Relaxed structures from a DFT study of an adlayer of CN on Mo(111)

They can include metastable forms and reference structures, such as a clean host or a free molecule. Learned potentials proposed many of the starting structures, and made any amorphous part.

A slab (C21Mo84N21), relaxed in rev-vdW-DF2 with the first 42 atoms held:
126
Lattice="11.7814 0 0 -5.8907 10.203 0 0 0 27.5" pbc="T T F"
Mo 9.257 0.486 6
Mo 1.683 1.943 6
Mo 5.891 3.401 6
Mo -1.683 4.859 6
Mo 2.525 6.316 6
Mo 6.732 7.774 6
Mo -0.841 9.231 6
Mo 6.732 0.972 6.909
Mo -0.841 2.429 6.909
Mo 3.366 3.887 6.909
Mo 7.574 5.344 6.909
Mo 0 6.802 6.909
Mo 4.208 8.26 6.909
Mo -3.366 9.717 6.909
Mo 0 0 7.818
Mo 4.208 1.458 7.818
Mo 8.415 2.915 7.818
Mo 0.842 4.373 7.818
Mo 5.049 5.83 7.818
Mo -2.525 7.288 7.818
Mo 1.683 8.745 7.818
Mo 9.257 0.486 8.727
Mo 1.683 1.943 8.727
Mo 5.891 3.401 8.727
Mo -1.683 4.859 8.727
Mo 2.525 6.316 8.727
Mo 6.732 7.774 8.727
Mo -0.841 9.231 8.727
Mo 6.732 0.972 9.636
Mo -0.841 2.429 9.636
Mo 3.366 3.887 9.636
Mo 7.574 5.344 9.636
Mo 0 6.802 9.636
Mo 4.208 8.26 9.636
Mo -3.366 9.717 9.636
Mo 0 0 10.545
Mo 4.208 1.458 10.545
Mo 8.415 2.915 10.545
Mo 0.842 4.373 10.545
Mo 5.049 5.83 10.545
Mo -2.525 7.288 10.545
Mo 1.683 8.745 10.545
Mo 9.266 0.49 11.421
Mo 5.885 3.401 11.399
Mo 2.518 6.316 11.358
Mo -0.845 9.24 11.446
Mo 1.68 1.927 11.473
Mo -1.687 4.878 11.455
Mo 6.763 7.796 11.476
Mo 6.727 0.97 12.404
Mo -0.845 2.426 12.412
Mo 3.359 3.855 12.355
Mo 7.584 5.363 12.432
Mo -0.018 6.825 12.397
Mo 4.224 8.252 12.417
Mo -3.355 9.727 12.442
Mo 8.404 2.933 13.219
Mo 5.085 5.853 13.185
Mo 4.218 1.477 13.314
Mo 0.835 4.359 13.267
Mo -2.493 7.306 13.332
Mo 1.691 8.753 13.252
Mo 5.876 10.173 13.314
Mo 2.519 6.223 13.896
Mo 5.833 3.379 14.04
Mo 9.215 0.432 14.079
Mo -1.663 4.94 14.126
Mo 1.713 2.032 14.166
Mo 6.75 7.787 14.239
Mo -0.747 9.334 14.167
Mo -1.017 2.335 15.072
Mo 3.515 4.035 15.132
Mo -3.394 9.632 15.115
Mo 7.378 5.214 15.208
Mo 0.193 6.908 15.199
Mo 4.079 8.243 15.194
Mo 6.866 1.312 15.297
C 2.318 7.012 15.837
N 3.4 6.176 15.858
C 8.989 1.097 16.049
C -2.554 4.968 16.044
C 0.752 1.985 16.1
C 6.606 3.308 16.137
N 5.596 4.219 16.065
N -0.358 8.691 16.075
N 1.686 1.029 16.186
N -1.564 4.026 16.19
C 5.82 7.92 16.234
C -1.667 9.055 16.183
Mo 0.56 4.107 16.346
N 6.679 6.864 16.311
N 3.462 9.976 16.338
Mo 3.87 1.202 16.413
Mo -2.851 7.011 16.614
Mo 1.62 8.81 16.774
Mo 5.757 9.989 16.754
Mo 8.594 2.933 17.032
C 2.373 3.724 17.005
N 3.367 3.023 17.09
C 5.646 0.926 17.158
N 0.063 5.932 17.15
C -1.001 6.521 17.173
N 6.726 0.401 17.336
Mo 4.991 5.882 17.318
C -4.453 9.139 17.791
N -3.595 8.374 18.047
N -0.685 1.3 18.119
C 10.22 2.079 18.081
C 2.795 7.661 18.076
C -3.236 5.605 18.175
C 3.456 0.811 18.42
C 0.371 3.822 18.427
N 3.405 6.679 18.357
C 0.6 8.34 18.533
C 4.992 9.241 18.549
N 8.449 4.499 18.563
C 5.174 4.345 18.657
C 8.003 1.924 18.764
C 6.037 6.525 18.972
N 5.301 3.401 19.344
N -0.057 8.121 19.478
N 3.164 0.724 19.55
N 0.317 3.845 19.596
N 4.494 9.053 19.591
N 7.792 1.372 19.779
N 6.632 6.825 19.938
